Relaxed structures from a DFT study of Sr in place of Hf at the 180° domain wall on (010) in polar orthorhombic (Pca21) HfO2

They can include metastable forms and reference structures, such as a clean host or a free molecule. Learned potentials proposed many of the starting structures, and made any amorphous part.

The defect with the wall at one place (Hf55O112Sr, charge -2), relaxed in r2SCAN+rVV10:
168
Lattice="5.0433 5.2312 0 -5.0433 5.2312 0 0.0001 0.0002 35.0619" pbc="T T T"
O -1.22 1.369 0.235
O -3.741 6.474 0.234
O 1.302 6.474 0.234
O -1.22 6.6 0.235
Hf 0.084 2.793 1.15
Hf -2.438 5.049 1.149
Hf 2.606 5.049 1.149
Hf 0.084 8.024 1.15
O -3.081 3.277 2.103
O 1.962 3.277 2.104
O -0.56 4.565 2.104
O -0.56 9.796 2.104
O -0.551 1.945 2.873
O -3.073 5.897 2.872
O 1.971 5.897 2.872
O -0.551 7.176 2.872
Hf 0.104 0.171 3.837
Hf 0.104 5.402 3.837
Hf -2.418 7.67 3.837
Hf 2.625 7.67 3.837
O -1.153 3.842 4.771
O -3.675 3.998 4.77
O 1.368 3.998 4.771
O -1.153 9.073 4.771
O -1.166 1.226 5.19
O -1.166 6.456 5.19
O -3.688 6.614 5.19
O 1.355 6.614 5.19
Hf 0.1 2.784 6.164
Hf -2.422 5.055 6.163
Hf 2.622 5.055 6.164
Hf 0.1 8.015 6.164
O -3.1 3.291 7.109
O 1.943 3.291 7.111
O -0.58 4.546 7.112
O -0.578 9.779 7.11
O -0.594 1.922 7.838
O -3.12 5.917 7.836
O 1.926 5.918 7.836
O -0.597 7.151 7.835
Hf 0.086 0.163 8.851
Hf 0.087 5.395 8.851
Hf -2.437 7.67 8.85
Hf 2.607 7.674 8.85
O -1.159 3.832 9.768
O -3.678 4.004 9.759
O 1.363 4.005 9.764
O -1.16 9.061 9.757
O -1.19 6.448 10.172
O 3.853 6.455 10.173
O -3.71 6.612 10.18
O 1.333 6.615 10.174
Hf 0.085 2.782 11.182
Hf -2.437 5.052 11.186
Hf 2.614 5.052 11.182
Hf 0.085 8.015 11.18
O -3.111 3.279 12.095
O 1.933 3.282 12.095
O -0.596 4.541 12.114
O -0.569 9.796 12.075
O -0.615 1.917 12.836
O -3.149 5.9 12.848
O 1.89 5.918 12.829
O -0.638 7.127 12.813
Hf 0.041 0.149 13.884
Hf 0.055 5.407 13.869
Hf -2.486 7.658 13.861
Hf 2.58 7.674 13.867
O -1.222 9.074 14.614
O 1.317 3.977 14.749
O -1.202 3.861 14.77
O -3.718 3.97 14.764
O -1.211 6.501 15.191
O 3.807 6.484 15.161
O -3.74 6.578 15.231
O 1.308 6.606 15.175
Hf 0.06 2.799 16.195
Hf 2.552 5.039 16.177
Hf -2.422 5.056 16.202
Hf 0.058 8.04 16.181
O 4.359 4.538 16.847
O -0.496 4.654 17.042
O 1.905 3.282 17.154
O -3.177 3.365 17.179
O -0.722 2.108 17.827
O -2.771 5.949 17.909
O 1.951 5.914 17.903
O -0.473 7.289 17.981
Sr 0.093 0.098 18.817
Hf 0.067 5.418 18.866
Hf -2.42 7.676 18.927
Hf 2.593 7.668 18.918
O -1.152 3.907 19.812
O 1.332 3.998 19.839
O -3.606 3.851 19.992
O -1.251 8.971 20.032
O -1.138 6.441 20.288
O 1.322 6.531 20.286
O -1.261 1.391 20.432
O -3.605 6.667 20.378
Hf 0.09 2.793 21.194
Hf -2.425 5.054 21.206
Hf 2.627 5.058 21.212
Hf 0.12 7.989 21.23
O -0.572 4.559 22.213
O -0.536 9.807 22.226
O -3.087 3.303 22.297
O 1.931 3.335 22.265
O -0.505 1.975 23.036
O -3.045 5.891 23.012
O 1.979 5.899 23.003
O -0.55 7.182 23.009
Hf 0.124 0.183 23.898
Hf 0.112 5.406 23.894
Hf -2.422 7.671 23.898
Hf 2.648 7.662 23.918
O -3.697 3.871 24.9
O 1.34 3.876 24.893
O -1.176 3.979 24.885
O -1.18 9.205 24.875
O -1.141 6.466 25.341
O -3.661 6.613 25.348
O 1.376 6.604 25.341
O -1.137 1.229 25.356
Hf 0.067 2.793 26.212
Hf -2.456 5.056 26.21
Hf 2.588 5.051 26.209
Hf 0.064 8.023 26.206
O -1.809 3.287 27.215
O -4.333 4.56 27.22
O 0.713 4.558 27.221
O -1.809 8.517 27.214
O 0.678 1.955 27.988
O -1.844 5.892 27.988
O 3.197 5.89 27.989
O 0.678 7.186 27.984
Hf 0.023 0.176 28.898
Hf 0.024 5.409 28.899
Hf -2.498 7.67 28.898
Hf 2.545 7.67 28.897
O 1.297 3.852 29.88
O -1.225 3.994 29.878
O 3.818 3.993 29.879
O 1.297 9.083 29.88
O -1.245 1.382 30.31
O -3.766 6.464 30.309
O 1.277 6.465 30.309
O -1.245 6.614 30.31
Hf 0.023 2.789 31.221
Hf -2.498 5.056 31.22
Hf 2.545 5.057 31.22
Hf 0.024 8.02 31.221
O -1.846 3.285 32.2
O -4.368 4.561 32.2
O 0.675 4.561 32.2
O -1.846 8.516 32.2
O 0.675 1.954 32.972
O -1.846 5.891 32.971
O 3.197 5.891 32.972
O 0.675 7.185 32.972
Hf 0.033 0.179 33.909
Hf 0.033 5.41 33.909
Hf -2.488 7.665 33.909
Hf 2.555 7.665 33.909
O -1.187 3.861 34.839
O -3.708 3.983 34.839
O 1.335 3.983 34.839
O -1.187 9.092 34.839
